Relaxed crystal structures

GdPtSb (F-43m), relaxed in r2SCAN:
{"group": "F-43m", "cell": {"a": 6.629}, "sites": [["Gd", "4a", 0, 0, 0], ["Pt", "4c", 0.25, 0.25, 0.25], ["Sb", "4b", 0.5, 0.5, 0.5]]}

LiMgPtSb (F-43m), relaxed in r2SCAN:
{"group": "F-43m", "cell": {"a": 6.48}, "sites": [["Mg", "4a", 0, 0, 0], ["Pt", "4c", 0.25, 0.25, 0.25], ["Sb", "4b", 0.5, 0.5, 0.5], ["Li", "4d", 0.75, 0.75, 0.75]]}

Li2PtSb (F-43m), relaxed in r2SCAN:
{"group": "F-43m", "cell": {"a": 6.309}, "sites": [["Li", "4a", 0, 0, 0], ["Pt", "4c", 0.25, 0.25, 0.25], ["Sb", "4b", 0.5, 0.5, 0.5], ["Li", "4d", 0.75, 0.75, 0.75]]}

Li2AuSb (F-43m), relaxed in r2SCAN:
{"group": "F-43m", "cell": {"a": 6.554}, "sites": [["Li", "4a", 0, 0, 0], ["Au", "4c", 0.25, 0.25, 0.25], ["Sb", "4b", 0.5, 0.5, 0.5], ["Li", "4d", 0.75, 0.75, 0.75]]}

LiMgIrSb (F-43m), relaxed in r2SCAN:
{"group": "F-43m", "cell": {"a": 6.365}, "sites": [["Mg", "4a", 0, 0, 0], ["Ir", "4c", 0.25, 0.25, 0.25], ["Sb", "4b", 0.5, 0.5, 0.5], ["Li", "4d", 0.75, 0.75, 0.75]]}

Li2IrSb (F-43m), relaxed in r2SCAN:
{"group": "F-43m", "cell": {"a": 6.218}, "sites": [["Li", "4a", 0, 0, 0], ["Ir", "4c", 0.25, 0.25, 0.25], ["Sb", "4b", 0.5, 0.5, 0.5], ["Li", "4d", 0.75, 0.75, 0.75]]}

Mn2CoSb (F-43m), relaxed in r2SCAN:
{"group": "F-43m", "cell": {"a": 6.135}, "sites": [["Mn", "4a", 0, 0, 0], ["Co", "4c", 0.25, 0.25, 0.25], ["Sb", "4b", 0.5, 0.5, 0.5], ["Mn", "4d", 0.75, 0.75, 0.75]]}

MnRhCuSb (F-43m), relaxed in r2SCAN:
{"group": "F-43m", "cell": {"a": 6.252}, "sites": [["Mn", "4a", 0, 0, 0], ["Cu", "4c", 0.25, 0.25, 0.25], ["Sb", "4b", 0.5, 0.5, 0.5], ["Rh", "4d", 0.75, 0.75, 0.75]]}

LiMnIrSb (F-43m), relaxed in r2SCAN:
{"group": "F-43m", "cell": {"a": 6.267}, "sites": [["Mn", "4a", 0, 0, 0], ["Li", "4c", 0.25, 0.25, 0.25], ["Sb", "4b", 0.5, 0.5, 0.5], ["Ir", "4d", 0.75, 0.75, 0.75]]}

LiRhZnSb (F-43m), relaxed in r2SCAN:
{"group": "F-43m", "cell": {"a": 6.267}, "sites": [["Zn", "4a", 0, 0, 0], ["Li", "4c", 0.25, 0.25, 0.25], ["Sb", "4b", 0.5, 0.5, 0.5], ["Rh", "4d", 0.75, 0.75, 0.75]]}
